Relaxed structures: Pt(111) on La2SiO5(100) (X1 oxyorthosilicate structure)

The metal film is strained to fit the substrate, and the learned potential PET-MAD placed it. DFT then relaxed the substrate's upper half and the film's two nearest planes, with the rest of the film rigid.

The substrate's slab alone (16 La, 40 O and 8 Si atoms), relaxed in r2SCAN+rVV10:
64
Lattice="-7.4629 7.0313 0 -7.4629 -7.0313 0 0 0 27.0866" pbc="T T F"
O -7.01 -4.949 5.517
O -9.521 -3.655 5.5
O -11.643 -1.433 5.518
O -4.18 -1.433 5.518
O -9.131 -0.139 5.501
O -1.668 -0.139 5.501
O -7.01 2.082 5.517
O -9.521 3.376 5.5
La -4.406 -3.76 5.561
La -14.246 -0.244 5.561
La -6.784 -0.244 5.561
La -4.406 3.272 5.561
Si -8.054 -3.838 6.141
Si -10.599 -0.322 6.142
Si -3.137 -0.322 6.142
Si -8.054 3.193 6.141
O -7.038 -2.515 6.192
O -11.616 1.001 6.192
O -4.153 1.001 6.192
O -7.038 4.517 6.192
O -8.333 -4.089 7.774
O -4.633 -3.725 7.822
O -10.321 -0.572 7.774
O -2.858 -0.572 7.774
O -14.023 -0.21 7.823
O -6.56 -0.21 7.823
O -8.333 2.943 7.774
O -4.633 3.306 7.822
La -6.54 -2.526 8.697
La -12.117 0.99 8.697
La -4.654 0.99 8.697
La -6.54 4.506 8.697
La -10.256 -2.745 8.993
La -8.4 0.771 8.993
La -0.937 0.771 8.993
La -10.256 4.287 8.993
O -8.354 -1.576 9.84
O -10.302 1.939 9.839
O -2.839 1.939 9.839
O -8.354 5.455 9.84
O -6.592 -4.746 9.889
O -12.065 -1.23 9.888
O -4.602 -1.23 9.888
O -6.592 2.285 9.889
O -7.892 -6.292 11.488
Si -6.869 -4.974 11.528
O -10.765 -2.777 11.487
O -3.302 -2.777 11.487
Si -11.788 -1.459 11.527
Si -4.325 -1.459 11.527
O -7.892 0.739 11.488
Si -6.869 2.057 11.528
O -7.909 -3.852 12.134
La -8.129 -1.538 12.107
O -10.749 -0.337 12.134
O -3.286 -0.337 12.134
La -10.529 1.978 12.107
La -3.066 1.978 12.107
O -7.909 3.179 12.134
La -8.128 5.493 12.107
O -5.788 -1.633 12.178
O -12.87 1.883 12.179
O -5.407 1.883 12.18
O -5.788 5.398 12.178

The strained film alone (60 Pt atoms), relaxed in r2SCAN+rVV10:
60
Lattice="-7.4629 7.0313 0 -7.4629 -7.0313 0 0 0 27.0866" pbc="T T F"
Pt -8.672 -5.458 14.511
Pt -6.185 -4.052 14.511
Pt -8.672 -2.646 14.511
Pt -3.697 -2.646 14.511
Pt -11.16 -1.24 14.511
Pt -6.185 -1.24 14.511
Pt -13.648 0.167 14.511
Pt -8.672 0.167 14.511
Pt -3.697 0.167 14.511
Pt -11.16 1.573 14.511
Pt -6.185 1.573 14.511
Pt -8.672 2.979 14.511
Pt -3.697 2.979 14.511
Pt -6.185 4.385 14.511
Pt -8.672 5.792 14.511
Pt -7.045 -5.456 16.721
Pt -9.533 -4.049 16.721
Pt -4.558 -4.049 16.721
Pt -12.021 -2.643 16.721
Pt -7.045 -2.643 16.721
Pt -9.533 -1.237 16.721
Pt -4.558 -1.237 16.721
Pt -12.021 0.169 16.721
Pt -7.045 0.169 16.721
Pt -2.07 0.169 16.721
Pt -9.533 1.576 16.721
Pt -4.558 1.576 16.721
Pt -7.045 2.982 16.721
Pt -9.533 4.388 16.721
Pt -7.045 5.794 16.721
Pt -7.892 -4.047 18.883
Pt -10.38 -2.641 18.883
Pt -5.404 -2.641 18.883
Pt -12.867 -1.234 18.883
Pt -7.892 -1.234 18.883
Pt -2.917 -1.234 18.883
Pt -10.38 0.172 18.883
Pt -5.404 0.172 18.883
Pt -0.429 0.172 18.883
Pt -12.867 1.578 18.883
Pt -7.892 1.578 18.883
Pt -2.917 1.578 18.883
Pt -10.38 2.984 18.883
Pt -5.404 2.984 18.883
Pt -7.892 4.391 18.883
Pt -8.721 -5.453 21.15
Pt -6.234 -4.047 21.15
Pt -8.721 -2.641 21.15
Pt -3.746 -2.641 21.15
Pt -11.209 -1.234 21.15
Pt -6.234 -1.234 21.15
Pt -13.696 0.172 21.15
Pt -8.721 0.172 21.15
Pt -3.746 0.172 21.15
Pt -11.209 1.578 21.15
Pt -6.234 1.578 21.15
Pt -8.721 2.984 21.15
Pt -3.746 2.984 21.15
Pt -6.234 4.391 21.15
Pt -8.721 5.797 21.15
